Relaxed structures from a DFT study of CH4 adsorbed on β-Si3N4(0001) with 6.0 F and 6.0 NH per nm²

They can include metastable forms and reference structures, such as a clean host or a free molecule. Learned potentials proposed many of the starting structures, and made any amorphous part.

A slab (CF9H31N60Si45), relaxed in r2SCAN+rVV10 with the first 60 atoms held:
146
Lattice="13.1581 0 0 -6.5791 11.3953 0 0 0 25" pbc="T T F"
H 10.907 0.976 5
H 6.859 1.361 5
H 1.971 1.461 5
H 4.328 4.775 5
H 0.28 5.159 5
H 8.55 5.26 5
H -2.251 8.573 5
H 6.859 8.957 5
H 1.971 9.058 5
H 4.546 1.866 5.36
H -0.657 2.727 5.36
H 9.268 3.005 5.359
H -2.033 5.664 5.36
H 5.922 6.525 5.36
H 2.689 6.803 5.359
H 4.546 9.463 5.36
H -0.657 10.323 5.36
H -3.89 10.602 5.359
N 8.772 0 6.197
Si 10.487 0.212 6.197
Si 7.731 1.379 6.197
Si 1.52 2.207 6.197
N -0.203 2.392 6.197
N 4.609 2.426 6.197
N 8.752 2.779 6.197
N 2.193 3.798 6.197
Si 3.908 4.011 6.197
Si 1.152 5.177 6.197
Si 8.099 6.006 6.197
N -1.97 6.225 6.197
N 6.376 6.191 6.197
N 2.173 6.577 6.197
N -4.386 7.597 6.197
Si -2.672 7.809 6.197
Si 7.731 8.975 6.197
Si 1.52 9.804 6.197
N -0.203 9.989 6.197
N 4.609 10.023 6.197
N -4.406 10.375 6.197
N 4.386 0 7.649
N 10.985 1.02 7.649
N 1.97 1.372 7.649
N 6.782 1.406 7.649
Si 5.059 1.591 7.649
Si -1.152 2.42 7.649
Si 9.251 3.586 7.649
N -2.193 3.799 7.649
N 4.406 4.818 7.649
N 0.203 5.205 7.649
N 8.549 5.171 7.649
Si -1.52 5.389 7.649
Si 5.427 6.218 7.649
Si 2.672 7.384 7.649
N 4.386 7.597 7.649
N -2.173 8.617 7.649
N 1.97 8.969 7.649
N 6.782 9.003 7.649
Si 5.059 9.188 7.649
Si -1.152 10.017 7.649
Si -3.908 11.183 7.649
N 8.772 0 9.104
Si 10.489 0.202 9.093
Si 7.739 1.385 9.092
Si 1.51 2.211 9.092
N -0.219 2.387 9.104
N 4.621 2.417 9.104
N 8.755 2.794 9.104
N 2.193 3.799 9.104
Si 3.909 4.001 9.093
Si 1.159 5.184 9.092
Si 8.089 6.009 9.092
N -1.958 6.214 9.104
N 6.36 6.185 9.105
N 2.176 6.593 9.105
N -4.386 7.597 9.104
Si -2.67 7.799 9.092
Si 7.738 8.982 9.093
Si 1.51 9.807 9.092
N -0.218 9.983 9.104
N 4.621 10.013 9.105
N -4.404 10.391 9.104
N 10.949 1.029 10.536
N 1.995 1.399 10.536
N 6.793 1.372 10.536
N 4.37 4.827 10.537
N 0.213 5.169 10.536
N 8.575 5.197 10.536
N -2.209 8.625 10.536
N 1.994 8.996 10.537
N 6.793 8.969 10.537
Si 5.077 1.588 10.569
Si -1.162 2.406 10.571
Si 9.244 3.602 10.571
Si -1.503 5.387 10.571
Si 5.417 6.204 10.572
Si 2.664 7.4 10.572
Si 5.077 9.186 10.572
Si -1.163 10.003 10.569
Si -3.914 11.199 10.569
N 4.386 0 10.669
N -2.193 3.799 10.673
N 4.386 7.597 10.676
N -0.141 2.352 11.945
N 4.61 2.497 11.943
N 8.686 2.745 11.945
N 6.439 6.15 11.947
N -1.966 6.299 11.945
N 2.107 6.543 11.947
N -0.143 9.953 11.943
N 4.612 10.098 11.947
N -4.467 10.342 11.943
Si 10.464 0.23 11.981
Si 7.726 1.351 11.981
Si 1.546 2.217 11.981
Si 3.885 4.025 11.981
Si 1.148 5.149 11.981
Si 8.125 6.017 11.981
Si -2.693 7.827 11.981
Si 7.729 8.95 11.981
Si 1.543 9.816 11.981
N 8.771 0.001 12.133
N 2.193 3.798 12.133
N -4.386 7.597 12.133
H 4.641 1.975 12.81
H -0.607 2.59 12.812
H 9.126 3.029 12.812
H -1.94 5.776 12.812
H 5.973 6.389 12.815
H 2.545 6.827 12.815
H 4.639 9.576 12.815
H -0.61 10.187 12.81
H -4.031 10.629 12.81
F 10.922 1.072 13.255
F 6.767 1.329 13.255
F 2.045 1.398 13.255
F 4.349 4.856 13.259
F 0.189 5.125 13.255
F 8.625 5.198 13.255
F -2.233 8.669 13.255
F 6.778 8.936 13.259
F 2.03 8.999 13.259
H 4.386 7.601 13.741
C 4.387 7.603 14.831
H 5.252 7.049 15.191
H 3.475 7.131 15.191
H 4.434 8.629 15.188

A slab (CF9H31N60Si45), relaxed in r2SCAN+rVV10 with the first 60 atoms held:
146
Lattice="13.1581 0 0 -6.5791 11.3953 0 0 0 25" pbc="T T F"
H 10.907 0.976 5
H 6.859 1.361 5
H 1.971 1.461 5
H 4.328 4.775 5
H 0.28 5.159 5
H 8.55 5.26 5
H -2.251 8.573 5
H 6.859 8.957 5
H 1.971 9.058 5
H 4.546 1.866 5.36
H -0.657 2.727 5.36
H 9.268 3.005 5.359
H -2.033 5.664 5.36
H 5.922 6.525 5.36
H 2.689 6.803 5.359
H 4.546 9.463 5.36
H -0.657 10.323 5.36
H -3.89 10.602 5.359
N 8.772 0 6.197
Si 10.487 0.212 6.197
Si 7.731 1.379 6.197
Si 1.52 2.207 6.197
N -0.203 2.392 6.197
N 4.609 2.426 6.197
N 8.752 2.779 6.197
N 2.193 3.798 6.197
Si 3.908 4.011 6.197
Si 1.152 5.177 6.197
Si 8.099 6.006 6.197
N -1.97 6.225 6.197
N 6.376 6.191 6.197
N 2.173 6.577 6.197
N -4.386 7.597 6.197
Si -2.672 7.809 6.197
Si 7.731 8.975 6.197
Si 1.52 9.804 6.197
N -0.203 9.989 6.197
N 4.609 10.023 6.197
N -4.406 10.375 6.197
N 4.386 0 7.649
N 10.985 1.02 7.649
N 1.97 1.372 7.649
N 6.782 1.406 7.649
Si 5.059 1.591 7.649
Si -1.152 2.42 7.649
Si 9.251 3.586 7.649
N -2.193 3.799 7.649
N 4.406 4.818 7.649
N 0.203 5.205 7.649
N 8.549 5.171 7.649
Si -1.52 5.389 7.649
Si 5.427 6.218 7.649
Si 2.672 7.384 7.649
N 4.386 7.597 7.649
N -2.173 8.617 7.649
N 1.97 8.969 7.649
N 6.782 9.003 7.649
Si 5.059 9.188 7.649
Si -1.152 10.017 7.649
Si -3.908 11.183 7.649
N 8.772 0 9.104
Si 10.488 0.202 9.092
Si 7.738 1.385 9.092
Si 1.51 2.211 9.092
N -0.218 2.387 9.104
N 4.621 2.416 9.105
N 8.755 2.794 9.104
N 2.193 3.798 9.104
Si 3.909 4 9.092
Si 1.159 5.184 9.092
Si 8.089 6.01 9.092
N -1.958 6.215 9.104
N 6.361 6.185 9.104
N 2.176 6.592 9.104
N -4.386 7.597 9.104
Si -2.669 7.8 9.092
Si 7.739 8.982 9.092
Si 1.51 9.808 9.092
N -0.218 9.984 9.104
N 4.621 10.013 9.104
N -4.403 10.391 9.104
N 10.949 1.029 10.536
N 1.995 1.399 10.536
N 6.793 1.371 10.536
N 4.369 4.827 10.535
N 0.213 5.169 10.536
N 8.574 5.197 10.536
N -2.209 8.626 10.536
N 1.995 8.995 10.536
N 6.793 8.968 10.536
Si 5.076 1.59 10.573
Si -1.163 2.407 10.57
Si 9.243 3.602 10.57
Si -1.503 5.388 10.571
Si 5.417 6.204 10.571
Si 2.664 7.4 10.571
Si 5.076 9.185 10.571
Si -1.162 10.004 10.571
Si -3.914 11.199 10.571
N 4.386 0.001 10.674
N -2.194 3.799 10.672
N 4.386 7.597 10.674
N -0.142 2.355 11.944
N 4.614 2.503 11.948
N 8.687 2.744 11.945
N 6.439 6.151 11.945
N -1.967 6.3 11.945
N 2.106 6.542 11.945
N -0.14 9.95 11.945
N 4.614 10.098 11.945
N -4.472 10.34 11.945
Si 10.465 0.23 11.98
Si 7.728 1.349 11.98
Si 1.544 2.217 11.98
Si 3.885 4.03 11.982
Si 1.147 5.148 11.982
Si 8.126 6.016 11.981
Si -2.694 7.828 11.981
Si 7.726 8.947 11.981
Si 1.547 9.814 11.981
N 8.774 -0.001 12.132
N 2.193 3.797 12.137
N -4.386 7.597 12.133
H 4.639 1.986 12.819
H -0.609 2.59 12.811
H 9.13 3.026 12.811
H -1.939 5.777 12.812
H 5.973 6.391 12.811
H 2.55 6.824 12.811
H 4.64 9.575 12.812
H -0.606 10.191 12.811
H -4.035 10.628 12.812
F 4.342 4.886 13.247
F 10.924 1.073 13.254
F 6.771 1.325 13.255
F 2.033 1.392 13.253
F 0.188 5.125 13.255
F 8.624 5.197 13.255
F -2.234 8.67 13.255
F 6.768 8.924 13.254
F 2.047 8.995 13.254
H 4.376 1.25 15.121
H 3.486 2.79 15.136
H 5.266 2.791 15.052
C 4.394 2.285 15.46
H 4.447 2.299 16.547

A slab (CF9H31N60Si45), relaxed in r2SCAN+rVV10 with the first 60 atoms held:
146
Lattice="13.1581 0 0 -6.5791 11.3953 0 0 0 25" pbc="T T F"
H 10.907 0.976 5
H 6.859 1.361 5
H 1.971 1.461 5
H 4.328 4.775 5
H 0.28 5.159 5
H 8.55 5.26 5
H -2.251 8.573 5
H 6.859 8.957 5
H 1.971 9.058 5
H 4.546 1.866 5.36
H -0.657 2.727 5.36
H 9.268 3.005 5.359
H -2.033 5.664 5.36
H 5.922 6.525 5.36
H 2.689 6.803 5.359
H 4.546 9.463 5.36
H -0.657 10.323 5.36
H -3.89 10.602 5.359
N 8.772 0 6.197
Si 10.487 0.212 6.197
Si 7.731 1.379 6.197
Si 1.52 2.207 6.197
N -0.203 2.392 6.197
N 4.609 2.426 6.197
N 8.752 2.779 6.197
N 2.193 3.798 6.197
Si 3.908 4.011 6.197
Si 1.152 5.177 6.197
Si 8.099 6.006 6.197
N -1.97 6.225 6.197
N 6.376 6.191 6.197
N 2.173 6.577 6.197
N -4.386 7.597 6.197
Si -2.672 7.809 6.197
Si 7.731 8.975 6.197
Si 1.52 9.804 6.197
N -0.203 9.989 6.197
N 4.609 10.023 6.197
N -4.406 10.375 6.197
N 4.386 0 7.649
N 10.985 1.02 7.649
N 1.97 1.372 7.649
N 6.782 1.406 7.649
Si 5.059 1.591 7.649
Si -1.152 2.42 7.649
Si 9.251 3.586 7.649
N -2.193 3.799 7.649
N 4.406 4.818 7.649
N 0.203 5.205 7.649
N 8.549 5.171 7.649
Si -1.52 5.389 7.649
Si 5.427 6.218 7.649
Si 2.672 7.384 7.649
N 4.386 7.597 7.649
N -2.173 8.617 7.649
N 1.97 8.969 7.649
N 6.782 9.003 7.649
Si 5.059 9.188 7.649
Si -1.152 10.017 7.649
Si -3.908 11.183 7.649
N 8.772 0 9.103
Si 10.488 0.203 9.092
Si 7.739 1.385 9.092
Si 1.51 2.211 9.092
N -0.218 2.387 9.104
N 4.621 2.416 9.105
N 8.756 2.794 9.104
N 2.193 3.798 9.103
Si 3.909 4 9.092
Si 1.159 5.183 9.092
Si 8.089 6.01 9.092
N -1.958 6.215 9.105
N 6.36 6.185 9.105
N 2.176 6.592 9.105
N -4.386 7.597 9.103
Si -2.67 7.8 9.092
Si 7.738 8.982 9.092
Si 1.51 9.808 9.092
N -0.218 9.983 9.105
N 4.621 10.013 9.104
N -4.403 10.391 9.104
N 10.949 1.031 10.535
N 1.997 1.397 10.535
N 6.793 1.371 10.536
N 4.369 4.827 10.536
N 0.213 5.167 10.534
N 8.575 5.198 10.536
N -2.211 8.627 10.534
N 1.997 8.996 10.534
N 6.791 8.967 10.535
Si 5.077 1.588 10.571
Si -1.161 2.408 10.571
Si 9.244 3.602 10.571
Si -1.503 5.39 10.573
Si 5.416 6.205 10.571
Si 2.662 7.399 10.573
Si 5.074 9.186 10.571
Si -1.16 10.001 10.573
Si -3.913 11.197 10.571
N -2.193 3.801 10.676
N 4.384 7.596 10.676
N -2.192 11.394 10.676
N -0.139 2.35 11.944
N 4.615 2.501 11.946
N 8.685 2.746 11.946
N 6.437 6.148 11.946
N -1.961 6.307 11.948
N 2.097 6.543 11.948
N -0.137 9.94 11.948
N 4.613 10.1 11.944
N -4.475 10.34 11.944
Si 10.465 0.233 11.98
Si 7.726 1.352 11.981
Si 1.548 2.216 11.98
Si 3.887 4.028 11.981
Si 1.146 5.143 11.979
Si 8.124 6.015 11.981
Si -2.698 7.832 11.979
Si 7.724 8.947 11.98
Si 1.552 9.816 11.979
N 8.773 0.003 12.13
N 2.195 3.796 12.13
N 8.769 7.596 12.13
H 4.641 1.978 12.812
H -0.603 2.594 12.81
H 9.124 3.031 12.812
H -1.931 5.787 12.816
H 5.971 6.387 12.812
H 2.534 6.83 12.816
H 4.634 9.576 12.81
H -0.603 10.175 12.816
H -4.031 10.62 12.81
F 0.18 5.099 13.246
F -2.253 8.69 13.246
F 2.073 9.002 13.247
F 10.923 1.076 13.254
F 6.768 1.326 13.254
F 2.049 1.398 13.254
F 4.343 4.871 13.255
F 8.626 5.198 13.254
F 6.765 8.922 13.254
H 0.001 7.597 14.185
C -0.003 7.592 15.271
H -0.866 7.033 15.629
H 0.909 7.121 15.635
H -0.055 8.614 15.639
